Relaxed structures from a DFT study of the coincidence interface of Al3Sc(111) with Si-terminated 3C-SiC(111)

They can include metastable forms and reference structures, such as a clean host or a free molecule. Learned potentials proposed many of the starting structures, and made any amorphous part.

A periodic cell (Al72C91Sc24Si91), relaxed in r2SCAN with the first 42 atoms held:
278
Lattice="11.5584 0 -0.0006 -5.7792 10.0099 0.0016 -4.4473 -2.0493 31.9095" pbc="T T T"
Sc 0.602 0.592 0.978
Al 3.724 0.584 0.969
Sc 6.467 0.716 0.978
Al 2.386 2.981 0.983
Al 5.238 3.303 0.953
Al 0.718 5.356 0.953
Sc -2.137 5.584 0.978
Al 6.46 5.935 0.983
Al -0.879 8.026 0.969
Al 1.865 7.986 0.983
Al 4.756 8.243 0.953
Al -3.691 8.291 0.969
Al 9.17 0.737 1.072
Al -0.767 2.922 1.072
Al 8.088 3.233 1.072
Sc 3.571 5.634 1.088
Si 5.377 -1.56 30.326
Si -3.095 -0.736 30.297
Si -0.022 0.004 30.293
Si 3.094 0.744 30.326
Si -5.327 1.57 30.327
Si -2.216 2.349 30.283
Si 0.864 3.05 30.283
Si 3.975 3.83 30.296
Si -4.41 4.639 30.293
Si -1.283 5.366 30.285
Si 1.798 6.121 30.294
Si -6.658 6.925 30.336
Si -3.515 7.67 30.298
C -0.878 3.588 30.803
C -1.806 0.535 30.867
C 1.296 1.238 30.865
C -4.001 2.88 30.866
C 2.23 4.311 30.867
C -3.059 5.918 30.869
C 0.07 6.646 30.867
C 0.418 -1.782 30.981
C 3.594 -1.071 30.979
C -4.859 -0.219 30.979
C 4.409 2.045 30.979
C -6.177 5.151 30.984
C -8.434 7.396 30.984
Al 2.143 1.412 3.315
Al 5.041 1.482 3.304
Sc 0.726 3.883 3.317
Sc 6.509 4.046 3.318
Al -0.76 6.436 3.304
Al -3.618 6.509 3.316
Al -5.128 8.983 3.305
Sc -2.209 8.97 3.345
Al 0.628 8.981 3.315
Sc 3.476 8.973 3.318
Al -0.741 1.418 3.373
Al 7.855 1.466 3.372
Al -2.181 4.008 3.373
Al 3.624 3.965 3.372
Al 2.099 6.422 3.372
Al 4.989 6.514 3.372
Al -0.772 -0.206 5.707
Al 2.119 -0.199 5.702
Al 5.024 -0.203 5.702
Al 7.886 -0.205 5.698
Sc -2.209 2.297 5.67
Al 0.69 2.28 5.699
Sc 3.583 2.286 5.68
Al 6.464 2.305 5.708
Al -3.644 4.816 5.7
Al -0.759 4.793 5.708
Al 2.138 4.791 5.722
Al 5.017 4.814 5.722
Sc -5.095 7.318 5.68
Al -2.211 7.293 5.703
Sc 0.665 7.297 5.68
Al 3.557 7.296 5.722
Al 9.359 0.627 8.036
Al -0.766 3.14 8.036
Al 7.899 3.124 8.035
Sc 0.707 0.634 8.096
Al 3.579 0.635 8.079
Sc 6.452 0.604 8.097
Al 2.133 3.142 8.074
Al 5.011 3.122 8.082
Al 0.676 5.642 8.082
Sc 3.57 5.633 8.125
Al 6.447 5.635 8.073
Sc -2.225 5.653 8.096
Al -3.663 8.14 8.079
Al -0.763 8.126 8.079
Al 2.131 8.124 8.073
Al 5.025 8.136 8.082
Al 7.913 1.429 10.372
Al -0.737 1.487 10.373
Sc 6.44 3.914 10.431
Al -2.242 3.977 10.373
Sc 0.648 4.009 10.431
Sc -2.208 8.971 10.43
Sc 3.625 8.978 10.43
Al 5.021 1.437 10.476
Al 2.155 1.502 10.499
Al 3.568 3.955 10.49
Al -3.7 6.473 10.498
Al -0.79 6.477 10.475
Al 2.12 6.475 10.49
Al 5.025 6.469 10.488
Al 0.7 8.927 10.498
Al -5.078 8.989 10.475
Sc -2.208 2.298 12.567
Al 5.074 -0.3 12.827
Al -0.681 -0.07 12.801
Al 2.177 -0.107 12.826
Al 6.536 2.156 12.802
Al -0.923 4.807 12.802
Al 2.133 4.83 12.84
Al 4.988 4.788 12.843
Al -2.32 7.3 12.828
Al 3.595 7.283 12.842
Al 8.031 -0.269 12.859
Sc 3.675 2.289 12.895
Al 0.674 2.438 12.86
Al -3.771 4.724 12.861
Sc 0.623 7.218 12.892
Sc -5.143 7.395 12.889
Si 8.428 -0.741 15.306
Si -0.036 -0.032 15.299
Si 3.05 0.721 15.283
Si 6.233 1.59 15.298
Si -2.212 2.306 15.26
Si 0.885 3.036 15.308
Si 4.012 3.877 15.293
Si -4.392 4.624 15.309
Si -1.277 5.36 15.3
Si 1.814 6.142 15.295
Si -6.684 6.912 15.295
Si -3.472 7.657 15.284
Si -0.439 8.551 15.282
C 6.659 -0.207 15.933
C 1.307 1.237 15.935
C 4.414 2.05 15.856
C 2.233 4.352 15.919
C 5.352 5.134 15.92
C -3.047 5.889 15.935
C 0.03 6.706 15.857
C 3.115 7.444 15.92
C -5.304 8.173 15.859
C -2.213 8.98 15.924
C -1.783 0.494 15.961
C -3.997 2.84 15.96
C -0.858 3.584 15.96
Si 3.566 -1.03 17.815
Si 6.674 -0.233 17.817
Si -1.771 0.507 17.826
Si 1.322 1.262 17.819
Si 4.429 2.052 17.792
Si -3.991 2.823 17.826
Si -0.875 3.588 17.825
Si 2.228 4.362 17.815
Si 5.345 5.124 17.815
Si -3.076 5.889 17.82
Si 0.025 6.691 17.792
Si 3.126 7.442 17.816
Si -5.314 8.185 17.794
C 1.785 -0.533 18.41
C 4.888 0.264 18.411
C -3.549 1.028 18.435
C -0.438 1.788 18.435
C 2.662 2.558 18.407
C 5.773 3.327 18.413
C -2.651 4.102 18.435
C 0.458 4.89 18.412
C 3.567 5.643 18.418
C -4.868 6.402 18.409
C -1.753 7.188 18.411
C 1.346 7.969 18.408
C -7.09 8.711 18.414
Si -1.316 -1.294 20.307
Si 1.785 -0.525 20.306
Si 4.894 0.26 20.307
Si -3.546 1.024 20.318
Si -0.436 1.792 20.317
Si 2.672 2.562 20.305
Si 5.78 3.329 20.307
Si -2.655 4.101 20.317
Si 0.457 4.883 20.306
Si 3.567 5.642 20.31
Si -4.875 6.408 20.307
Si -1.76 7.184 20.307
Si 1.345 7.959 20.306
C -3.098 -0.776 20.915
C 0.011 -0.007 20.918
C 3.117 0.765 20.912
C 6.23 1.536 20.918
C -2.213 2.305 20.925
C 0.898 3.081 20.913
C 4.006 3.844 20.916
C -4.438 4.612 20.915
C -1.321 5.39 20.917
C 1.79 6.162 20.915
C -6.654 6.921 20.917
C -3.542 7.693 20.912
C -0.433 8.472 20.914
Si -3.1 -0.777 22.808
Si 0.01 -0.005 22.809
Si 3.12 0.767 22.805
Si 6.233 1.535 22.808
Si -2.212 2.305 22.812
Si 0.9 3.079 22.805
Si 4.01 3.844 22.807
Si -4.436 4.614 22.807
Si -1.323 5.388 22.807
Si 1.789 6.158 22.807
Si -6.656 6.923 22.809
Si -3.545 7.695 22.806
Si -0.435 8.468 22.807
C 3.566 -1.028 23.413
C 6.678 -0.263 23.414
C -1.769 0.506 23.416
C 1.344 1.281 23.412
C 4.456 2.048 23.415
C -3.992 2.817 23.415
C -0.879 3.59 23.411
C 2.235 4.36 23.414
C -6.212 5.127 23.415
C -3.102 5.901 23.412
C 0.01 6.672 23.414
C 3.123 7.437 23.416
C -5.324 8.209 23.415
Si 3.566 -1.027 25.306
Si 6.677 -0.264 25.307
Si -1.771 0.506 25.306
Si 1.343 1.281 25.304
Si 4.459 2.048 25.307
Si -3.99 2.818 25.306
Si -0.878 3.59 25.3
Si 2.237 4.357 25.305
Si -6.21 5.128 25.306
Si -3.102 5.903 25.304
Si 0.01 6.669 25.305
Si -8.437 7.435 25.308
Si -5.326 8.211 25.307
C -1.329 -1.294 25.914
C 1.786 -0.513 25.913
C 4.901 0.252 25.92
C -3.553 1.017 25.915
C -0.438 1.79 25.902
C 2.685 2.559 25.914
C -5.764 3.332 25.915
C -2.657 4.106 25.902
C 0.459 4.871 25.904
C 3.575 5.639 25.915
C -4.881 6.419 25.914
C -1.769 7.191 25.914
C 1.343 7.948 25.916
Si -1.327 -1.295 27.805
Si 1.777 -0.512 27.806
Si 4.901 0.252 27.815
Si -3.551 1.026 27.807
Si -0.444 1.791 27.792
Si 2.677 2.555 27.806
Si -5.757 3.339 27.807
Si -2.652 4.111 27.792
Si 0.461 4.863 27.793
Si -7.983 5.641 27.806
Si -4.883 6.419 27.805
Si -1.761 7.185 27.807
Si 1.345 7.938 27.808
C 5.353 -1.54 28.427
C -3.111 -0.792 28.413
C -0.01 -0.014 28.399
C 3.123 0.756 28.427
C -5.332 1.539 28.428
C -2.226 2.307 28.384
C 0.904 3.063 28.384
C 4.031 3.845 28.413
C -4.432 4.638 28.4
C -1.315 5.396 28.386
C 1.807 6.141 28.401
C -6.657 6.925 28.434
C -3.555 7.712 28.414

A slab (Al72C91Sc24Si91, net moment 1 μB), relaxed in r2SCAN with the first 42 atoms held:
278
Lattice="11.5584 0 0 -5.7792 10.0099 0 0 0 42.5485" pbc="T T F"
Si 9.346 2.341 21.527
Si 0.867 3.042 21.527
Si 3.978 3.823 21.54
Si 7.151 4.631 21.537
Si -1.28 5.358 21.527
Si 1.801 6.114 21.537
Si -3.512 7.662 21.54
Si 2.688 9.266 21.54
Si 5.76 10.006 21.537
Si 3.097 0.737 21.57
Si 6.235 1.562 21.57
Si 4.904 6.917 21.578
Si -0.399 8.442 21.57
C -0.875 3.58 22.047
C 9.756 0.527 22.112
C 1.299 1.23 22.11
C 7.561 2.873 22.11
C 2.233 4.304 22.112
C -3.055 5.911 22.112
C 0.073 6.638 22.11
C 4.413 2.037 22.223
C 5.384 5.143 22.226
C 3.128 7.388 22.226
C 6.201 8.22 22.226
C -2.182 8.932 22.223
C 0.924 9.783 22.223
Al 9.499 0.927 24.139
Al 0.792 1.249 24.109
Al 7.831 3.302 24.109
Sc 4.976 3.531 24.134
Al 2.015 3.881 24.139
Al -2.581 5.933 24.139
Al 6.234 5.973 24.124
Al 0.31 6.19 24.109
Al 3.421 6.238 24.124
Sc 1.936 8.548 24.134
Al 5.057 8.541 24.124
Sc -3.757 8.672 24.134
Al 6.345 0.869 24.228
Al 3.642 1.179 24.228
Sc -0.875 3.58 24.244
Al -1.054 8.693 24.228
Si 3.126 0.759 6.58
Si 6.239 1.526 6.58
Si 9.352 2.297 6.583
Si 0.902 3.069 6.583
Si 4.013 3.839 6.58
Si 7.127 4.603 6.581
Si -1.321 5.375 6.583
Si 1.789 6.149 6.581
Si 4.904 6.917 6.58
Si -3.543 7.684 6.58
Si -0.432 8.456 6.58
Si 2.684 9.228 6.58
Si -5.762 9.999 6.581
C 9.797 0.5 7.158
C 1.349 1.274 7.158
C 4.462 2.042 7.156
C 7.574 2.807 7.158
C -0.875 3.58 7.161
C 2.236 4.353 7.158
C 5.35 5.12 7.157
C -3.099 5.888 7.158
C 0.01 6.66 7.158
C 3.125 7.429 7.157
C 6.237 8.202 7.157
C -2.211 8.972 7.156
C 0.903 9.737 7.156
Si 9.795 0.5 9.059
Si 1.349 1.272 9.059
Si 4.461 2.041 9.058
Si 7.573 2.809 9.059
Si -0.875 3.58 9.06
Si 2.237 4.351 9.059
Si 5.35 5.121 9.058
Si -3.098 5.89 9.059
Si 0.012 6.66 9.059
Si 3.125 7.429 9.058
Si 6.237 8.202 9.058
Si -2.21 8.972 9.058
Si 0.903 9.738 9.058
C 4.904 0.244 9.66
C 8.016 1.012 9.661
C -0.43 1.784 9.662
C 2.683 2.555 9.661
C 5.795 3.324 9.661
C 8.905 4.094 9.662
C 0.459 4.864 9.662
C 3.572 5.633 9.661
C 6.682 6.405 9.661
C -1.766 7.175 9.661
C 1.347 7.942 9.661
C 4.459 8.713 9.661
C -3.988 9.485 9.661
Si 4.904 0.244 11.554
Si 8.016 1.013 11.555
Si -0.43 1.784 11.555
Si 2.683 2.554 11.555
Si 5.794 3.324 11.555
Si 8.905 4.094 11.555
Si 0.459 4.864 11.555
Si 3.571 5.633 11.556
Si 6.683 6.404 11.556
Si -1.765 7.174 11.555
Si 1.347 7.943 11.555
Si 4.459 8.713 11.556
Si -3.987 9.485 11.555
C 3.127 0.758 12.16
C 6.238 1.526 12.16
C 9.35 2.296 12.16
C 0.904 3.067 12.16
C 4.017 3.837 12.161
C 7.128 4.607 12.161
C -1.32 5.378 12.16
C 1.792 6.146 12.161
C 4.904 6.917 12.161
C -3.543 7.689 12.161
C -0.431 8.457 12.16
C 2.68 9.226 12.161
C -5.766 9.998 12.161
Si 3.127 0.758 14.053
Si 6.239 1.526 14.053
Si 9.35 2.296 14.052
Si 0.904 3.067 14.052
Si 4.018 3.836 14.053
Si 7.128 4.607 14.053
Si -1.32 5.378 14.052
Si 1.792 6.146 14.053
Si 4.904 6.917 14.054
Si -3.543 7.69 14.053
Si -0.432 8.457 14.053
Si 2.68 9.225 14.053
Si -5.766 9.998 14.053
C 9.792 0.498 14.658
C 1.349 1.272 14.657
C 4.462 2.04 14.659
C 7.572 2.809 14.657
C -0.875 3.58 14.654
C 2.24 4.349 14.658
C 5.351 5.12 14.659
C -3.098 5.894 14.658
C 0.013 6.661 14.657
C 3.125 7.428 14.659
C 6.237 8.203 14.659
C -2.209 8.973 14.659
C 0.901 9.738 14.659
Si 1.347 1.272 16.549
Si 7.573 2.81 16.549
Si -0.875 3.58 16.544
Si 0.013 6.659 16.549
Si 9.79 0.498 16.55
Si 4.464 2.04 16.553
Si 2.241 4.348 16.55
Si 5.353 5.121 16.55
Si -3.098 5.895 16.55
Si 3.124 7.426 16.55
Si 6.235 8.204 16.55
Si -2.21 8.975 16.553
Si 0.9 9.737 16.553
C -0.434 1.781 17.146
C 8.905 4.098 17.146
C 0.463 4.862 17.146
C 4.904 0.244 17.164
C 8.009 1.009 17.158
C 2.689 2.551 17.158
C 5.799 3.324 17.158
C 3.578 5.631 17.156
C 6.681 6.412 17.156
C -1.765 7.182 17.158
C 1.345 7.939 17.158
C 4.453 8.709 17.156
C -3.99 9.488 17.158
Si -0.441 1.783 19.036
Si 8.91 4.103 19.036
Si 0.464 4.855 19.036
Si 3.579 5.633 19.048
Si 6.679 6.411 19.048
Si 4.455 8.707 19.048
Si 4.904 0.244 19.06
Si 8.01 1.018 19.051
Si 2.681 2.547 19.051
Si 5.805 3.331 19.051
Si -1.758 7.177 19.051
Si 1.348 7.93 19.051
Si -3.999 9.49 19.051
C 9.336 2.299 19.627
C 0.908 3.054 19.627
C 7.13 4.63 19.643
C -1.311 5.388 19.627
C 1.811 6.133 19.643
C 5.772 9.988 19.643
C 3.127 0.748 19.671
C 6.23 1.531 19.671
C 4.034 3.837 19.656
C 4.904 6.917 19.675
C -3.552 7.704 19.656
C -0.423 8.462 19.671
C 2.672 9.211 19.656
Sc 7.838 1.829 26.477
Al -0.82 1.913 26.533
Sc 2.064 1.992 26.477
Al 4.932 1.955 26.539
Al -2.346 4.367 26.533
Al 6.35 4.38 26.469
Al 0.542 4.462 26.533
Al 3.5 4.454 26.478
Al -3.819 6.933 26.478
Sc -0.969 6.92 26.477
Al 1.984 6.933 26.469
Sc 4.904 6.917 26.505
Al -5.18 9.438 26.469
Al -2.37 9.422 26.539
Al 0.593 9.374 26.539
Al 3.473 9.365 26.478
Sc 10.695 0.233 28.84
Sc 7.779 5.244 28.84
Sc 2.018 5.264 28.84
Sc 4.904 0.244 28.859
Al 7.802 0.223 28.865
Al 2.018 0.254 28.874
Al 6.356 2.739 28.874
Al 9.251 2.737 28.879
Al 0.572 2.762 28.879
Al 3.474 2.764 28.865
Al -0.89 5.243 28.879
Al 4.906 5.239 28.867
Al 0.56 7.749 28.874
Al -2.342 7.755 28.865
Al 3.451 7.755 28.867
Al 6.356 7.757 28.867
Al 0.572 1.079 31.237
Al 3.457 1.081 31.238
Al 6.353 1.079 31.238
Al 9.245 1.078 31.239
Al 2.012 3.586 31.239
Sc 4.902 3.582 31.247
Al 7.794 3.578 31.237
Al -2.323 6.078 31.239
Al 0.567 6.084 31.237
Al 3.458 6.087 31.235
Al 6.346 6.08 31.235
Sc -3.765 8.583 31.247
Al -0.877 8.582 31.238
Sc 2.017 8.586 31.247
Al 4.908 8.585 31.235
Sc -0.875 3.58 31.257
Sc 2.015 1.913 33.577
Sc 7.794 1.912 33.577
Sc -0.876 6.917 33.577
Sc 4.904 6.917 33.58
Al -0.875 1.941 33.665
Al 4.904 1.943 33.663
Al -2.295 4.4 33.665
Al 0.545 4.4 33.665
Al 3.484 4.4 33.664
Al 6.324 4.4 33.662
Al -3.765 6.946 33.664
Al 2.014 6.947 33.662
Al -5.184 9.405 33.662
Al -2.347 9.404 33.663
Al 0.597 9.404 33.663
Al 3.435 9.405 33.664
Sc 4.904 0.244 35.952
Sc 10.683 0.243 35.952
Sc 2.015 5.248 35.952
Sc 7.794 5.25 35.952
Al 2.015 0.219 36.098
Al 7.794 0.221 36.1
Al 0.549 2.759 36.101
Al 3.48 2.758 36.1
Al 6.327 2.759 36.098
Al 9.26 2.758 36.101
Al -0.875 5.224 36.101
Al 4.904 5.224 36.101
Al -2.34 7.763 36.1
Al 0.591 7.764 36.098
Al 3.438 7.764 36.101
Al 6.37 7.764 36.101
